Relaxed crystal structures

CsZnSb (P63/mmc), relaxed in PBE:
{"group": "P6_3/mmc", "cell": {"a": 4.625, "c": 12.198}, "sites": [["Cs", "2a", 0, 0, 0], ["Zn", "2c", "1/3", "2/3", 0.25], ["Sb", "2d", "1/3", "2/3", 0.75]]}

CsZn4As3 (P4/mmm), relaxed in PBE:
{"group": "P4/mmm", "cell": {"a": 4.226, "c": 10.797}, "sites": [["Cs", "1a", 0, 0, 0], ["Zn", "4i", 0, 0.5, 0.3474], ["As", "1b", 0, 0, 0.5], ["As", "2h", 0.5, 0.5, 0.2198]]}

Cs2PtSb2 (Cmmm), relaxed in PBE:
{"group": "Cmmm", "cell": {"a": 7.995, "b": 11.276, "c": 4.465}, "sites": [["Cs", "4i", 0, 0.3078, 0], ["Pt", "2a", 0, 0, 0], ["Sb", "4h", 0.1849, 0, 0.5]]}

Cs2PtSb2 (Cmcm), relaxed in PBE:
{"group": "Cmcm", "cell": {"a": 7.775, "b": 15.019, "c": 7.097}, "sites": [["Cs", "4c", 0, 0.802, 0.25], ["Cs", "4c", 0, 0.3987, 0.25], ["Pt", "4a", 0, 0, 0], ["Sb", "8g", 0.182, 0.0965, 0.25]]}

Cs2PtBi2 (Cmcm), relaxed in PBE:
{"group": "Cmcm", "cell": {"a": 7.884, "b": 15.12, "c": 7.297}, "sites": [["Cs", "4c", 0, 0.8083, 0.25], ["Cs", "4c", 0, 0.3924, 0.25], ["Pt", "4a", 0, 0, 0], ["Bi", "8g", 0.1905, 0.0969, 0.25]]}

Cs2SnAs2 (Ibam), relaxed in PBE:
{"group": "Ibam", "cell": {"a": 7.9, "b": 14.92, "c": 7.079}, "sites": [["Cs", "8j", 0.6643, 0.1451, 0], ["Sn", "4a", 0, 0, 0.25], ["As", "8j", 0.1726, 0.099, 0]]}

Cs2ZrBi2 (Ibam), relaxed in PBE:
{"group": "Ibam", "cell": {"a": 8.465, "b": 16.036, "c": 7.518}, "sites": [["Cs", "8j", 0.6578, 0.1495, 0], ["Zr", "4a", 0, 0, 0.25], ["Bi", "8j", 0.1794, 0.1012, 0]]}

Cs2NaInBi2 (Ibam), relaxed in PBE:
{"group": "Ibam", "cell": {"a": 7.647, "b": 17.843, "c": 7.599}, "sites": [["Cs", "8j", 0.7399, 0.1679, 0], ["In", "4a", 0, 0, 0.25], ["Na", "4b", 0.5, 0, 0.25], ["Bi", "8j", 0.22, 0.0951, 0]]}

Cs2PdSb2 (Cmcm), relaxed in PBE:
{"group": "Cmcm", "cell": {"a": 7.767, "b": 15.379, "c": 6.895}, "sites": [["Cs", "4c", 0, 0.7998, 0.25], ["Cs", "4c", 0, 0.4025, 0.25], ["Pd", "4a", 0, 0, 0], ["Sb", "8g", 0.1811, 0.0992, 0.25]]}

CsZnAs (P63/mmc), relaxed in PBE:
{"group": "P6_3/mmc", "cell": {"a": 4.31, "c": 11.865}, "sites": [["Cs", "2a", 0, 0, 0], ["Zn", "2c", "1/3", "2/3", 0.25], ["As", "2d", "1/3", "2/3", 0.75]]}

CsK2Bi (Fm-3m), relaxed in PBE:
{"group": "Fm-3m", "cell": {"a": 8.921}, "sites": [["Bi", "4a", 0, 0, 0], ["Cs", "4b", 0.5, 0.5, 0.5], ["K", "8c", 0.25, 0.25, 0.25]]}

CsMgBi (P63/mmc), relaxed in PBE:
{"group": "P6_3/mmc", "cell": {"a": 5.009, "c": 12.314}, "sites": [["Cs", "2a", 0, 0, 0], ["Mg", "2c", "1/3", "2/3", 0.25], ["Bi", "2d", "1/3", "2/3", 0.75]]}
